Relaxed structures from a DFT study of these cases:
- Mo(CO)6 adsorbed on a full inhibitor layer of pivalic acid (bound by tBuCOOH + NH2* → C5H9O2* + NH3; 3.4 per nm²) on amorphous Si3N4 with 4.3 NH2 and 4.3 NH per nm²
- the reaction [C5H9O2]* + Mo(CO)6 → [C5H9O2]Mo(CO)5* + CO at a full inhibitor layer of pivalic acid (bound by tBuCOOH + NH2* → C5H9O2* + NH3; 3.4 per nm²) on amorphous Si3N4 with 4.3 NH2 and 4.3 NH per nm²
- the reaction Mo(CO)6 → MoC6O6(NH2)* (in which the surface's Si-N bond parts, with what it took from the surface in brackets) at a full inhibitor layer of pivalic acid (bound by tBuCOOH + NH2* → C5H9O2* + NH3; 3.4 per nm²) on amorphous Si3N4 with 4.3 NH2 and 4.3 NH per nm²
- the reaction Mo(CO)6 → Mo(CO)5* + CO at a full inhibitor layer of pivalic acid (bound by tBuCOOH + NH2* → C5H9O2* + NH3; 3.4 per nm²) on amorphous Si3N4 with 4.3 NH2 and 4.3 NH per nm²
- Mo(CO)6 adsorbed on a full inhibitor layer of pivalic acid (bound by tBuCOOH + NH2* → C5H9O2* + NH3; 3.4 per nm²), less one molecule per cell, on amorphous Si3N4 with 4.3 NH2 and 4.3 NH per nm²
- the reaction [C5H9O2]* + Mo(CO)6 → [C5H9O2]Mo(CO)5* + CO at a full inhibitor layer of pivalic acid (bound by tBuCOOH + NH2* → C5H9O2* + NH3; 3.4 per nm²), less one molecule per cell, on amorphous Si3N4 with 4.3 NH2 and 4.3 NH per nm²
- the reaction Mo(CO)6 → Mo(CO)5* + CO at a full inhibitor layer of pivalic acid (bound by tBuCOOH + NH2* → C5H9O2* + NH3; 3.4 per nm²), less one molecule per cell, on amorphous Si3N4 with 4.3 NH2 and 4.3 NH per nm²
- the reaction Mo(CO)6 → MoC6O6(NH2)* (in which the surface's Si-N bond parts, with what it took from the surface in brackets) at a full inhibitor layer of pivalic acid (bound by tBuCOOH + NH2* → C5H9O2* + NH3; 3.4 per nm²), less one molecule per cell, on amorphous Si3N4 with 4.3 NH2 and 4.3 NH per nm²

They can include metastable forms and reference structures, such as a clean host or a free molecule. Learned potentials proposed many of the starting structures, and made any amorphous part.

A slab (C26H56MoN42O14Si31), relaxed in r2SCAN+rVV10 with the first 39 atoms held:
170
Lattice="10.7284 0 0 0.5929 10.8538 0 0 0 30" pbc="T T F"
H 2.188 4.547 6
H 5.754 2.33 6.18
H 10.494 4.261 6.169
H 3.997 7.335 6.398
H 6.981 8.052 6.418
H 3.483 2.948 6.589
H 6.258 10.457 6.727
H 5.228 4.859 6.786
Si 1.007 4.577 6.898
H 1.956 8.568 7.009
H 10.335 1.802 7.178
N 3.734 6.919 7.282
Si 5.192 1.868 7.478
N 3.711 2.662 7.536
N 8.811 6.255 7.483
H 2.967 10.382 7.474
N 5.474 0.144 7.553
H 8.732 0.884 7.606
H 11.187 8.916 7.608
N 0.959 6.191 7.706
Si 7.428 7.49 7.714
N 8.138 0.096 7.828
Si 4.791 5.75 7.882
Si 2.231 7.385 7.867
N 10.335 8.554 8.019
N 1.193 3.546 8.275
Si 10.277 6.88 8.401
N 3.258 10.443 8.433
Si 10.619 2.415 8.501
N 6.178 6.616 8.522
Si 6.697 0.455 8.707
N 6.376 2.136 8.839
Si 2.889 3.427 8.774
Si 9.291 9.658 8.783
Si 8.696 4.95 8.914
N 7.897 8.588 8.904
N 9.094 3.269 8.985
N 3.942 4.813 9.137
N 2.371 7.853 9.543
N 0.559 1.148 9.548
Si 2.277 0.804 9.611
Si 3.484 9.261 9.635
Si 7.489 3.032 9.837
N 9.786 5.975 9.789
N 7.274 4.742 9.893
N 3.082 2.281 10.015
N 4.986 8.641 10.01
Si 6.642 8.921 10.04
Si 6.419 6.199 10.216
N 7.114 10.534 10.338
N 9.659 10.556 10.282
Si 3.929 5.081 10.834
N 3.437 10.571 10.798
Si 10.54 0.276 10.874
Si 1.979 7.063 11.107
N 7.009 7.593 11.116
N 5.004 6.282 11.23
N 2.308 5.33 11.313
N 7.754 2.468 11.466
Si 10.024 5.759 11.452
Si 8.457 10.328 11.476
Si 3.66 2.456 11.644
Si 4.725 7.941 11.62
N 0.977 9.686 11.57
N 4.653 3.799 11.666
N 0.396 7.044 11.748
N 10.506 4.104 11.761
N 3.054 8.008 12.112
N 4.754 1.262 12.196
N 10.495 1.368 12.243
Si 4.388 10.706 12.249
Si 9.422 2.77 12.271
Si 1.41 4.228 12.333
N 8.989 8.84 12.255
Si 10.658 8.575 12.393
Si 6.465 1.688 12.508
N 8.731 6.045 12.545
Si 7.943 7.531 12.528
N 2.213 2.708 12.608
H 4.956 4.108 12.585
N 5.289 9.285 12.59
Si 2.156 9.365 12.8
N 7.441 0.354 12.868
Si 1.273 1.367 13.203
H 8.539 5.299 13.213
N 2.946 10.83 13.29
H 5.486 9.148 13.571
H 7.972 10.674 13.724
N 0.886 8.808 13.829
O 6.288 2.631 13.907
N 9.04 3.283 13.864
O 1.112 4.816 13.899
O 7.079 7.647 13.981
H 8.457 2.689 14.432
H 9.87 3.53 14.391
O 2.964 5.969 14.416
H 1.021 8.094 14.527
C 1.869 5.558 14.718
O 0.671 1.55 14.757
H 5.065 4.614 15.013
O 5.761 0.798 15.095
C 5.918 1.997 15.05
H 4.698 7.941 15.144
C 7.51 8.331 15.081
O 8.589 8.868 15.121
H 9.889 5.603 15.336
H 3.788 3.497 15.508
H 10.393 7.282 15.528
H 5.023 9.672 15.509
H 7.446 4.221 15.703
C 4.711 3.982 15.827
C 1.418 1.366 15.869
O 2.609 1.552 15.881
C 10.485 6.281 15.948
C 5.107 8.645 15.872
H 0.774 9.835 16.01
H 9.395 0.963 16.138
C 1.205 5.791 16.078
H 6.222 6.164 16.052
C 5.753 2.936 16.227
H 0.563 3.73 16.269
H 2.165 7.726 16.322
C 6.548 8.297 16.262
C 7.098 3.603 16.53
H 4.491 4.626 16.682
H 7.853 2.848 16.751
C 1.173 4.449 16.817
C 6.585 6.864 16.799
H 4.489 8.574 16.77
H 10.043 6.317 16.948
C 2.047 6.789 16.864
H 2.32 9.827 16.893
C 1.281 10.161 16.919
H 7.085 10.279 16.942
H 2.167 4.027 16.954
C 0.63 0.836 17.062
C 9.9 1.283 17.051
H 9.821 2.367 17.141
H 3.047 6.396 17.053
H 7.597 6.578 17.092
H 4.4 1.584 17.254
C 7.055 9.263 17.331
H 6.99 4.232 17.415
C 5.307 2.149 17.457
H 5.941 6.793 17.681
H 8.057 8.986 17.664
H 6.088 1.457 17.776
H 0.719 4.599 17.801
H 1.563 7.006 17.818
H 0.788 9.701 17.781
H 9.377 0.838 17.902
H 6.378 9.236 18.187
H 5.115 2.847 18.274
H 2.36 0.919 18.37
C 1.322 1.249 18.36
H 1.309 2.331 18.497
H 0.802 0.792 19.205
O 3.629 9.044 19.23
O 3.286 4.569 19.492
O 10.201 7.096 19.733
C 3.123 8.32 19.953
C 2.908 5.44 20.126
C 0.476 7.069 20.279
Mo 2.267 7.01 21.286
C 4.042 6.945 22.317
C 1.655 8.594 22.442
C 1.448 5.688 22.628
O 5.028 6.907 22.89
O 1.321 9.477 23.084
O 1 4.952 23.375

A slab (C26H56MoN42O14Si31), relaxed in r2SCAN+rVV10 with the first 39 atoms held:
170
Lattice="10.7284 0 0 0.5929 10.8538 0 0 0 30" pbc="T T F"
H 2.188 4.547 6
H 5.754 2.33 6.18
H 10.494 4.261 6.169
H 3.997 7.335 6.398
H 6.981 8.052 6.418
H 3.483 2.948 6.589
H 6.258 10.457 6.727
H 5.228 4.859 6.786
Si 1.007 4.577 6.898
H 1.956 8.568 7.009
H 10.335 1.802 7.178
N 3.734 6.919 7.282
Si 5.192 1.868 7.478
N 3.711 2.662 7.536
N 8.811 6.255 7.483
H 2.967 10.382 7.474
N 5.474 0.144 7.553
H 8.732 0.884 7.606
H 11.187 8.916 7.608
N 0.959 6.191 7.706
Si 7.428 7.49 7.714
N 8.138 0.096 7.828
Si 4.791 5.75 7.882
Si 2.231 7.385 7.867
N 10.335 8.554 8.019
N 1.193 3.546 8.275
Si 10.277 6.88 8.401
N 3.258 10.443 8.433
Si 10.619 2.415 8.501
N 6.178 6.616 8.522
Si 6.697 0.455 8.707
N 6.376 2.136 8.839
Si 2.889 3.427 8.774
Si 9.291 9.658 8.783
Si 8.696 4.95 8.914
N 7.897 8.588 8.904
N 9.094 3.269 8.985
N 3.942 4.813 9.137
N 2.371 7.853 9.543
N 0.557 1.146 9.546
Si 2.276 0.804 9.611
Si 3.483 9.261 9.636
Si 7.487 3.033 9.839
N 9.789 5.974 9.789
N 7.273 4.743 9.892
N 3.082 2.281 10.015
N 4.984 8.643 10.012
Si 6.639 8.921 10.037
Si 6.418 6.2 10.215
N 7.114 10.532 10.336
N 9.66 10.548 10.282
Si 3.929 5.084 10.834
N 3.433 10.571 10.8
Si 10.538 0.277 10.875
Si 1.979 7.067 11.111
N 7.01 7.592 11.108
N 5.004 6.285 11.229
N 2.311 5.336 11.317
N 7.748 2.472 11.472
Si 10.03 5.76 11.451
Si 8.457 10.317 11.473
Si 3.663 2.459 11.642
Si 4.725 7.943 11.624
N 0.972 9.691 11.584
N 4.655 3.803 11.669
N 10.515 4.109 11.765
N 0.397 7.049 11.75
N 3.053 8.01 12.119
N 4.756 1.263 12.191
N 10.493 1.378 12.235
Si 9.422 2.78 12.271
Si 1.416 4.237 12.344
N 8.984 8.834 12.267
Si 4.387 10.709 12.25
Si 10.656 8.575 12.406
Si 6.468 1.676 12.51
N 8.733 6.038 12.537
Si 7.939 7.518 12.519
N 2.22 2.714 12.611
H 4.941 4.118 12.592
N 5.288 9.288 12.593
Si 2.155 9.369 12.808
N 7.45 0.346 12.862
Si 1.271 1.375 13.194
H 8.537 5.286 13.198
N 2.945 10.84 13.293
H 5.5 9.157 13.572
H 7.957 10.659 13.711
N 0.888 8.811 13.843
N 9.019 3.311 13.852
O 1.123 4.826 13.906
O 7.031 7.601 13.946
O 6.293 2.555 13.956
H 8.395 2.748 14.408
H 9.834 3.561 14.4
O 3.025 5.869 14.47
H 1.014 8.085 14.531
O 0.65 1.569 14.728
C 1.914 5.496 14.762
O 5.736 0.663 15.042
C 5.913 1.861 15.061
H 5.03 4.448 15.138
C 7.508 8.169 15.086
H 9.986 5.84 15.25
H 4.688 7.845 15.156
O 8.627 8.616 15.153
H 10.236 10.559 15.487
H 3.765 3.302 15.595
H 5.057 9.554 15.572
H 10.622 7.398 15.778
C 1.253 1.226 15.885
C 4.684 3.785 15.929
H 7.45 4.024 15.863
C 5.118 8.515 15.904
H 6.19 6.003 15.984
C 10.594 6.334 16.009
H 9.2 1.31 16.078
O 2.426 1.418 16.082
C 1.255 5.695 16.13
H 0.357 3.715 16.229
H 1.672 9.491 16.241
C 5.733 2.73 16.289
C 6.552 8.123 16.269
C 9.647 0.357 16.361
H 2.377 7.509 16.529
C 7.064 3.393 16.663
H 2.015 3.765 16.84
C 1.08 4.319 16.78
H 4.462 4.391 16.809
C 6.571 6.669 16.754
H 4.503 8.43 16.803
C 0.331 0.556 16.899
H 7.814 2.643 16.924
H 10.086 6.242 16.971
H 7.583 6.358 17.024
C 2.162 6.553 17.004
H 7.159 10.064 17.003
H 9.616 10.75 17.13
H 4.332 1.35 17.209
H 3.116 6.058 17.191
C 1.569 10.044 17.175
C 7.092 9.039 17.364
C 5.256 1.867 17.453
H 6.905 4.024 17.541
H 5.931 6.574 17.636
H 2.557 10.162 17.622
H 6.011 1.129 17.721
H 8.085 8.722 17.687
H 0.7 4.464 17.793
H 0.932 9.468 17.849
H 1.672 6.744 17.961
H 10.454 2.285 18.089
C 0.313 1.371 18.199
H 6.417 9.013 18.222
H 5.079 2.507 18.32
H 1.325 1.64 18.506
H 10.585 0.769 18.987
O 9.307 5.349 19.201
O 7.798 1.005 19.573
O 4.947 4.733 19.857
C 8.696 4.737 19.948
C 7.701 1.977 20.163
C 5.886 4.336 20.372
Mo 7.592 3.682 21.312
C 9.329 3.089 22.234
C 7.537 5.332 22.531
C 6.465 2.646 22.686
O 10.301 2.764 22.736
O 7.516 6.246 23.213
O 5.837 2.072 23.446

A slab (C26H56MoN42O14Si31), relaxed in r2SCAN+rVV10 with the first 39 atoms held:
170
Lattice="10.7284 0 0 0.5929 10.8538 0 0 0 30" pbc="T T F"
H 2.188 4.547 6
H 5.754 2.33 6.18
H 10.494 4.261 6.169
H 3.997 7.335 6.398
H 6.981 8.052 6.418
H 3.483 2.948 6.589
H 6.258 10.457 6.727
H 5.228 4.859 6.786
Si 1.007 4.577 6.898
H 1.956 8.568 7.009
H 10.335 1.802 7.178
N 3.734 6.919 7.282
Si 5.192 1.868 7.478
N 3.711 2.662 7.536
N 8.811 6.255 7.483
H 2.967 10.382 7.474
N 5.474 0.144 7.553
H 8.732 0.884 7.606
H 11.187 8.916 7.608
N 0.959 6.191 7.706
Si 7.428 7.49 7.714
N 8.138 0.096 7.828
Si 4.791 5.75 7.882
Si 2.231 7.385 7.867
N 10.335 8.554 8.019
N 1.193 3.546 8.275
Si 10.277 6.88 8.401
N 3.258 10.443 8.433
Si 10.619 2.415 8.501
N 6.178 6.616 8.522
Si 6.697 0.455 8.707
N 6.376 2.136 8.839
Si 2.889 3.427 8.774
Si 9.291 9.658 8.783
Si 8.696 4.95 8.914
N 7.897 8.588 8.904
N 9.094 3.269 8.985
N 3.942 4.813 9.137
N 2.371 7.853 9.543
Si 2.276 0.801 9.614
N 0.555 1.146 9.551
Si 3.483 9.26 9.635
Si 7.487 3.034 9.837
N 9.799 5.966 9.78
N 7.268 4.74 9.879
N 3.086 2.277 10.007
N 4.981 8.64 10.021
Si 6.636 8.922 10.034
Si 6.422 6.199 10.217
N 7.108 10.532 10.335
N 9.649 10.547 10.291
Si 3.932 5.086 10.836
N 3.439 10.566 10.803
Si 10.53 0.276 10.875
Si 1.973 7.07 11.114
N 7.018 7.598 11.104
N 5.009 6.286 11.233
N 2.315 5.345 11.323
Si 10.037 5.75 11.437
N 7.748 2.472 11.472
Si 8.442 10.323 11.482
Si 3.658 2.459 11.634
Si 4.717 7.94 11.633
N 0.975 9.688 11.566
N 4.65 3.805 11.679
N 10.537 4.111 11.773
N 0.387 7.052 11.753
N 3.046 8.006 12.133
N 4.754 1.266 12.176
N 10.478 1.374 12.242
Si 9.423 2.792 12.269
N 8.978 8.848 12.301
Si 4.394 10.708 12.257
Si 1.431 4.24 12.357
N 8.678 5.979 12.444
Si 10.653 8.582 12.407
Si 6.45 1.698 12.505
Si 7.964 7.495 12.493
N 2.211 2.706 12.585
H 4.879 4.128 12.617
N 5.286 9.278 12.612
Si 2.149 9.379 12.804
N 7.41 0.352 12.872
Si 1.263 1.378 13.176
H 8.637 5.32 13.222
N 2.948 10.845 13.289
H 5.579 9.154 13.572
H 7.866 10.641 13.697
N 9.019 3.332 13.839
N 0.872 8.85 13.835
O 1.179 4.826 13.937
O 6.312 2.583 13.953
O 7.137 7.622 13.982
H 8.275 2.873 14.333
H 9.813 3.5 14.444
O 3.281 5.335 14.516
H 0.952 8.166 14.567
O 0.708 1.533 14.747
C 2.122 5.175 14.829
O 5.477 0.795 15.033
O 9.114 7.381 14.998
C 5.923 1.92 15.074
C 7.922 7.594 15.081
H 6.749 4.594 15.489
O 2.583 2.235 15.731
H 5.004 4.389 15.674
H 5.291 8.562 15.678
C 1.602 1.533 15.763
H 10.206 5.096 15.867
H 2.877 9.795 15.866
H 11.097 10.266 15.864
H 5.398 6.823 15.967
H 0.458 7.248 15.955
H 7.215 10.07 15.981
C 5.97 4.183 16.136
H 2.236 7.489 16.118
H 8.377 2.816 16.191
C 1.591 5.408 16.254
C 5.721 7.799 16.33
C 6.172 2.689 16.365
H 0.341 3.62 16.354
C 7.243 7.923 16.399
C 0.263 4.697 16.511
C 1.368 6.915 16.452
C 7.64 9.378 16.707
H 8.726 9.482 16.722
H 9.857 0.735 16.841
C 7.608 2.402 16.841
C 2.953 10.326 16.815
C 11.219 10.817 16.797
C 1.289 0.575 16.907
H 7.772 1.329 16.945
H 3.958 10.745 16.891
H 4.198 2.239 17.136
H 6.002 4.696 17.097
H 3.565 5.568 17.129
H 2.914 3.926 17.155
C 2.659 4.977 17.26
H 7.671 5.972 17.295
H 5.3 7.956 17.328
C 5.234 2.156 17.447
H 10.689 4.865 17.549
C 7.845 7.029 17.489
H 1.231 7.109 17.518
H 8.921 7.19 17.558
H 2.796 9.61 17.627
H 11.062 10.131 17.635
H 5.446 1.107 17.652
H 7.247 9.653 17.689
H 7.735 2.859 17.826
C 1.441 1.319 18.239
H 2.435 1.755 18.341
H 0.7 2.117 18.335
H 2.277 5.148 18.271
H 5.388 2.728 18.366
H 7.392 7.284 18.451
H 1.285 0.615 19.06
O 5.122 5.589 19.448
O 5.312 10.173 19.483
O 1.217 8.234 19.804
C 4.697 6.429 20.094
C 4.844 9.362 20.136
C 2.223 8.102 20.329
Mo 4.006 7.919 21.332
C 5.766 7.784 22.384
C 3.158 6.481 22.534
C 3.375 9.384 22.627
O 6.739 7.71 22.976
O 2.688 5.686 23.204
O 3.032 10.193 23.355

A slab (C20H56N42O8Si31), relaxed in r2SCAN+rVV10 with the first 39 atoms held:
157
Lattice="10.7284 0 0 0.5929 10.8538 0 0 0 27.5" pbc="T T F"
H 2.188 4.547 6
H 5.754 2.33 6.18
H 10.494 4.261 6.169
H 3.997 7.335 6.398
H 6.981 8.052 6.417
H 3.483 2.948 6.589
H 6.258 10.457 6.727
H 5.228 4.859 6.786
Si 1.007 4.577 6.898
H 1.956 8.568 7.009
H 10.335 1.802 7.178
N 3.734 6.919 7.282
Si 5.192 1.868 7.478
N 3.711 2.662 7.536
N 8.811 6.255 7.483
H 2.967 10.382 7.474
N 5.474 0.144 7.553
H 8.732 0.884 7.605
H 11.187 8.916 7.608
N 0.959 6.191 7.706
Si 7.428 7.49 7.714
N 8.138 0.096 7.828
Si 4.791 5.75 7.882
Si 2.231 7.385 7.867
N 10.335 8.554 8.019
N 1.193 3.546 8.275
Si 10.277 6.88 8.401
N 3.258 10.443 8.433
Si 10.619 2.415 8.501
N 6.178 6.616 8.522
Si 6.697 0.455 8.707
N 6.376 2.136 8.839
Si 2.889 3.427 8.774
Si 9.291 9.658 8.783
Si 8.696 4.95 8.914
N 7.897 8.588 8.904
N 9.094 3.269 8.985
N 3.942 4.813 9.137
N 2.371 7.853 9.543
N 0.555 1.145 9.546
Si 2.273 0.803 9.611
Si 3.483 9.261 9.641
Si 7.491 3.032 9.832
N 9.788 5.975 9.786
N 7.274 4.744 9.893
N 3.074 2.281 10.014
N 4.989 8.649 10.027
Si 6.645 8.924 10.041
Si 6.421 6.201 10.218
N 7.118 10.534 10.34
N 9.662 10.544 10.286
Si 3.932 5.079 10.836
N 3.431 10.571 10.802
Si 10.54 0.275 10.877
Si 1.985 7.06 11.112
N 7.008 7.597 11.12
N 5.007 6.28 11.233
N 2.315 5.327 11.332
Si 10.03 5.753 11.445
N 7.759 2.457 11.451
Si 8.461 10.329 11.484
Si 3.66 2.451 11.639
Si 4.732 7.94 11.632
N 0.978 9.688 11.581
N 4.657 3.79 11.651
N 10.512 4.097 11.746
N 0.401 7.039 11.748
N 3.057 8.01 12.112
N 4.755 1.255 12.179
N 10.495 1.369 12.242
Si 9.418 2.769 12.263
Si 1.407 4.219 12.343
N 8.996 8.84 12.273
Si 4.386 10.705 12.254
Si 10.666 8.569 12.397
Si 6.467 1.684 12.489
N 8.734 6.038 12.53
Si 7.952 7.528 12.526
N 2.217 2.701 12.617
H 5.004 4.085 12.557
N 5.282 9.281 12.624
Si 2.158 9.363 12.806
N 7.441 0.358 12.872
Si 1.271 1.363 13.215
H 8.534 5.283 13.186
N 2.945 10.829 13.298
H 5.414 9.149 13.619
H 7.961 10.666 13.724
O 6.281 2.684 13.845
N 9.016 3.31 13.841
N 0.894 8.785 13.838
O 1.072 4.753 13.92
O 7.104 7.596 13.979
H 8.389 2.755 14.402
H 9.841 3.537 14.382
O 2.744 6.125 14.494
H 1.074 8.033 14.484
O 0.639 1.554 14.748
H 4.543 4.441 14.821
C 1.709 5.569 14.771
O 5.654 0.873 15.006
C 5.837 2.066 14.973
C 7.335 8.366 15.077
O 8.233 9.171 15.135
H 9.717 5.684 15.192
H 4.542 7.737 15.164
H 5.517 6.294 15.387
H 3.498 3.166 15.479
H 7.002 4.527 15.46
H 10.29 7.322 15.544
H 9.173 0.655 15.673
C 4.338 3.827 15.697
C 1.195 1.21 15.935
C 10.294 6.288 15.893
C 5.214 7.225 15.855
H 0.662 9.625 16.015
O 2.382 1.258 16.133
C 5.568 3.014 16.117
C 0.976 5.721 16.105
H 0.207 3.683 16.172
C 6.397 8.089 16.248
H 5.217 9.929 16.166
C 6.756 3.946 16.35
H 4.059 4.501 16.509
H 2.022 7.58 16.538
C 9.475 1.077 16.633
H 9.339 2.159 16.604
H 7.642 3.387 16.657
H 4.63 6.988 16.746
C 0.832 4.348 16.767
C 5.895 9.407 16.841
H 1.796 3.863 16.924
H 9.785 6.277 16.857
H 7.661 6.444 16.937
C 0.189 0.717 16.976
C 1.776 6.637 17.023
C 0.933 10.042 16.984
H 6.722 10.079 17.064
H 4.435 1.543 17.241
H 6.501 4.634 17.157
H 1.962 9.766 17.224
H 2.712 6.165 17.322
C 7.262 7.387 17.308
H 8.81 0.674 17.401
C 5.278 2.215 17.385
H 8.094 8.029 17.602
H 6.15 1.626 17.677
H 0.353 4.484 17.739
H 10.998 9.622 17.744
H 5.355 9.186 17.765
H 1.196 6.851 17.923
H 5.044 2.908 18.197
H 6.648 7.179 18.188
C 0.58 1.255 18.354
H 0.435 2.333 18.425
H 1.624 1.032 18.571
H 10.684 0.779 19.114

A slab (C26H56MoN42O14Si31), relaxed in r2SCAN+rVV10 with the first 39 atoms held:
170
Lattice="10.7284 0 0 0.5929 10.8538 0 0 0 30" pbc="T T F"
H 2.188 4.547 6
H 5.754 2.33 6.18
H 10.494 4.261 6.169
H 3.997 7.335 6.398
H 6.981 8.052 6.418
H 3.483 2.948 6.589
H 6.258 10.457 6.727
H 5.228 4.859 6.786
Si 1.007 4.577 6.898
H 1.956 8.568 7.009
H 10.335 1.802 7.178
N 3.734 6.919 7.282
Si 5.192 1.868 7.478
N 3.711 2.662 7.536
N 8.811 6.255 7.483
H 2.967 10.382 7.474
N 5.474 0.144 7.553
H 8.732 0.884 7.606
H 11.187 8.916 7.608
N 0.959 6.191 7.706
Si 7.428 7.49 7.714
N 8.138 0.096 7.828
Si 4.791 5.75 7.882
Si 2.231 7.385 7.867
N 10.335 8.554 8.019
N 1.193 3.546 8.275
Si 10.277 6.88 8.401
N 3.258 10.443 8.433
Si 10.619 2.415 8.501
N 6.178 6.616 8.522
Si 6.697 0.455 8.707
N 6.376 2.136 8.839
Si 2.889 3.427 8.774
Si 9.291 9.658 8.783
Si 8.696 4.95 8.914
N 7.897 8.588 8.904
N 9.094 3.269 8.985
N 3.942 4.813 9.137
N 2.371 7.853 9.543
Si 2.262 0.8 9.62
N 0.545 1.159 9.58
Si 3.478 9.26 9.641
Si 7.493 3.032 9.829
N 9.794 5.97 9.78
N 7.274 4.741 9.892
N 3.064 2.283 10.017
N 4.981 8.645 10.022
Si 6.635 8.92 10.032
Si 6.419 6.198 10.214
N 7.116 10.529 10.328
N 9.667 10.549 10.293
Si 3.932 5.076 10.836
N 3.416 10.563 10.809
Si 10.533 0.29 10.919
Si 1.989 7.057 11.109
N 7.003 7.596 11.11
N 5.007 6.276 11.232
N 2.315 5.323 11.322
N 7.757 2.453 11.449
Si 10.044 5.749 11.434
Si 8.456 10.301 11.469
Si 3.643 2.449 11.641
Si 4.733 7.936 11.632
N 0.968 9.698 11.611
N 4.647 3.787 11.664
N 10.525 4.088 11.728
N 0.405 7.041 11.737
N 4.742 1.249 12.147
N 3.058 8.006 12.112
N 10.486 1.377 12.322
Si 9.416 2.793 12.272
Si 1.412 4.216 12.34
N 8.99 8.825 12.273
Si 4.377 10.7 12.258
Si 6.451 1.66 12.447
Si 10.664 8.557 12.41
N 8.745 6.029 12.507
Si 7.949 7.503 12.51
N 2.214 2.694 12.64
H 4.962 4.096 12.578
N 5.281 9.28 12.616
N 7.407 0.328 12.839
Si 2.161 9.355 12.818
H 8.548 5.26 13.15
Si 1.278 1.366 13.296
N 2.943 10.827 13.317
H 5.505 9.157 13.595
H 7.88 10.642 13.683
N 8.956 3.429 13.793
N 0.908 8.761 13.845
O 6.275 2.584 13.862
O 1.078 4.792 13.893
O 7.045 7.528 13.941
H 8.144 3.11 14.293
H 9.71 3.705 14.408
O 2.892 5.976 14.462
H 1.069 8.008 14.497
H 10.159 10.652 14.533
C 1.809 5.528 14.75
O 5.496 0.732 14.866
H 8.966 1.415 14.896
O 0.883 1.631 14.904
C 5.773 1.909 14.927
H 4.372 4.157 14.929
C 7.563 7.988 15.112
H 9.86 5.818 15.159
O 8.655 8.5 15.159
C 9.162 0.436 15.315
H 4.755 7.818 15.312
H 6.814 4.434 15.52
H 5.433 6.225 15.575
H 10.486 7.391 15.639
H 8.816 10.848 15.649
H 3.42 2.861 15.684
C 4.26 3.545 15.824
C 10.457 6.342 15.909
C 5.334 7.216 16.013
C 5.547 2.771 16.134
C 1.106 5.714 16.089
C 0.688 1.211 16.171
H 10.914 3.754 16.15
H 0.693 9.361 16.225
C 6.684 7.832 16.341
O 3.476 9.892 16.304
H 6.033 9.924 16.309
C 6.692 3.75 16.361
C 10.094 0.523 16.503
H 7.636 3.23 16.534
H 2.213 7.523 16.507
H 4.037 4.218 16.653
C 0.889 4.349 16.733
H 1.808 3.781 16.835
H 7.745 6.009 16.945
H 9.941 6.281 16.866
H 4.751 7.125 16.93
O 1.522 1.455 17.03
C 1.956 6.587 17
C 6.536 9.222 16.969
C 10.987 9.964 17.018
H 4.474 1.261 17.24
H 7.521 9.625 17.211
C 5.368 1.874 17.348
H 6.469 4.337 17.252
H 2.884 6.09 17.278
H 10.046 9.498 17.317
H 9.333 2.384 17.388
C 7.443 6.967 17.359
C 3.4 9.553 17.377
H 6.22 1.207 17.478
C 9.405 1.32 17.62
H 0.464 4.503 17.725
H 8.333 7.49 17.709
H 8.396 0.926 17.751
H 1.404 6.817 17.914
H 5.969 9.139 17.898
H 0.93 9.98 17.875
H 5.274 2.481 18.247
H 6.793 6.785 18.217
H 9.93 1.215 18.564
C 3.015 3.385 19.199
O 3.631 4.355 19.197
Mo 1.914 1.699 19.487
C 3.608 0.552 19.569
C 0.315 2.923 19.807
O 5.155 10.819 19.812
C 0.854 0.058 20.117
O 10.197 3.634 20.114
O 0.899 10.034 20.607
C 2.275 1.982 21.374
O 2.489 2.152 22.493
